Relaxed surfaces of BaSrCoUO6 (P42/n)

Miller indices refer to the conventional cell with roughly a = 8.3 Å, c = 8.3 Å. A slab's termination, or an adsorbate's site, needn't be the most stable one. Unless it was free, the lattice is the bulk crystal's, which may come from another functional.

A (111) slab with O2H added as an adsorbate (8 Ba, 8 Co, 1 H, 50 O, 8 Sr and 8 U atoms, net moment 1 μB), relaxed in r2SCAN+U with the first 22 atoms held:
83
Lattice="11.7477 0 0 5.8674 10.1776 0 0 0 25.3937" pbc="T T F"
Co 5.896 0.026 7.184
Co 14.51 5.3 7.213
O 12.787 5.88 7.44
O 7.626 0.347 7.749
O 1.846 0.951 7.722
O 7.073 6.016 7.729
O 4.124 6.381 7.775
Ba 8.578 8.377 7.839
O 4.814 1.393 7.856
O 11.211 8.554 7.857
O 8.513 3.324 7.969
Ba 11.682 3.37 8.011
Sr 6.114 3.553 7.994
O 10.427 1.06 8.071
O 2.882 3.631 8.078
Sr 15.094 8.726 8.122
O 10.147 5.932 8.323
O 5.89 8.637 8.274
U 2.989 1.721 9.044
U 8.819 1.689 9.047
U 11.728 6.806 9.043
U 5.863 6.787 9.065
O 13.37 7.691 9.843
O 5.824 4.909 10.007
O 8.888 10.039 10.027
Sr 11.762 0.043 10.24
O 7.167 2.327 10.154
Sr 8.732 5.026 10.196
O 9.118 0.031 10.298
O 1.319 2.285 10.293
O 10.113 2.871 10.28
O 12.082 5.124 10.321
O 7.555 7.333 10.268
Ba 11.696 10.161 10.36
O 4.188 2.479 10.503
Ba 3.015 5.105 10.534
O 4.533 7.535 10.473
O 10.533 7.636 10.56
Co 11.717 3.379 11.45
Co 5.92 3.404 11.525
Co 8.851 8.455 11.452
Co 14.685 8.424 11.633
Sr 2.783 1.573 12.426
O 7.595 4.332 12.414
O 12.979 9.257 12.444
O 7.227 9.498 12.353
Sr 11.769 6.827 12.494
Ba 8.795 1.594 12.676
O 11.567 1.721 12.695
O 10.598 4.545 12.744
O 14.253 6.596 12.703
O 4.657 4.506 12.833
Ba 6.017 6.844 12.772
O 10.15 9.7 12.767
O 5.958 1.823 12.964
O 8.984 6.986 12.969
O 16.015 9.225 12.96
O 13.604 3.842 13.138
U 0.106 0.025 13.861
U 8.987 5.13 13.873
U 11.743 10.09 13.957
U 3.054 5.09 14.124
O 8.889 3.334 14.73
O 11.455 8.088 14.692
O 1.819 1.035 14.804
Sr 6.227 3.501 14.769
O 7.486 0.375 14.918
O 7.42 5.706 14.929
O 4.168 6.41 14.92
O 6.266 8.562 14.93
O 10.591 0.734 15.219
Ba 11.626 3.239 15.171
Ba 8.839 8.392 15.326
O 10.515 5.774 15.42
Sr 15.137 8.772 15.395
Co 3.353 1.836 15.515
O 3.878 3.573 15.469
O 4.549 0.427 15.55
O 13.214 5.317 15.677
Co 12.023 6.691 15.721
O 13.157 7.812 16.599
H 14.194 6.263 16.941
O 14.233 7.164 17.342

A (111) slab (8 Ba, 8 Co, 48 O, 8 Sr and 8 U atoms), relaxed in r2SCAN+U with the first 22 atoms held:
80
Lattice="11.7477 0 0 5.8674 10.1776 0 0 0 25.3937" pbc="T T F"
Co 5.896 0.026 7.184
Co 14.51 5.3 7.213
O 12.787 5.88 7.44
O 7.626 0.347 7.749
O 1.846 0.951 7.722
O 7.073 6.016 7.729
O 4.124 6.381 7.775
Ba 8.578 8.377 7.839
O 4.814 1.393 7.856
O 11.211 8.554 7.857
O 8.513 3.324 7.969
Ba 11.682 3.37 8.011
Sr 6.114 3.553 7.994
O 10.427 1.06 8.071
O 2.882 3.631 8.078
Sr 15.094 8.726 8.122
O 10.147 5.932 8.323
O 5.89 8.637 8.274
U 2.989 1.721 9.044
U 8.819 1.689 9.047
U 11.728 6.806 9.043
U 5.863 6.787 9.065
O 13.36 7.724 9.884
O 5.847 4.911 10.023
O 7.154 2.297 10.146
O 8.938 10.049 10.06
Sr 8.726 5.033 10.203
O 9.119 0.024 10.273
Sr 11.765 0.049 10.261
O 1.32 2.285 10.292
O 10.106 2.881 10.3
O 12.083 5.14 10.331
O 7.554 7.349 10.255
O 4.5 7.504 10.433
Ba 11.712 10.152 10.387
O 4.185 2.511 10.478
Ba 3.007 5.092 10.571
O 10.536 7.621 10.558
Co 5.896 3.385 11.515
Co 11.733 3.387 11.486
Co 8.844 8.419 11.458
Co 14.684 8.43 11.509
Sr 2.879 1.54 12.45
O 7.628 4.174 12.407
O 7.294 9.546 12.351
Sr 11.79 6.872 12.521
O 13.126 9.396 12.533
Ba 8.808 1.631 12.641
O 11.527 1.705 12.686
O 4.667 4.519 12.847
O 14.255 6.647 12.769
Ba 6.004 6.796 12.756
O 16.105 9.156 12.776
O 5.653 1.747 12.892
O 10.689 4.588 12.861
O 8.878 6.916 12.915
O 10.222 9.388 12.887
O 13.66 3.794 13.088
U 5.96 10.155 13.826
U 8.951 5.108 13.889
U 11.717 10.102 14.011
U 3.063 5.038 14.157
O 1.728 1.066 14.845
O 8.964 3.326 14.773
Sr 6.258 3.353 14.773
O 6.31 8.501 14.842
Sr 14.758 8.655 14.785
O 7.321 0.76 14.933
O 7.292 5.59 14.85
O 12.169 8.181 14.881
O 4.081 6.413 15
O 10.423 0.564 15.066
Ba 11.621 3.139 15.117
Ba 8.777 8.328 15.372
Co 3.317 1.772 15.546
O 3.918 3.481 15.452
O 10.134 6.085 15.491
O 4.438 0.293 15.587
O 13.193 5.187 15.593
Co 11.925 6.481 15.628
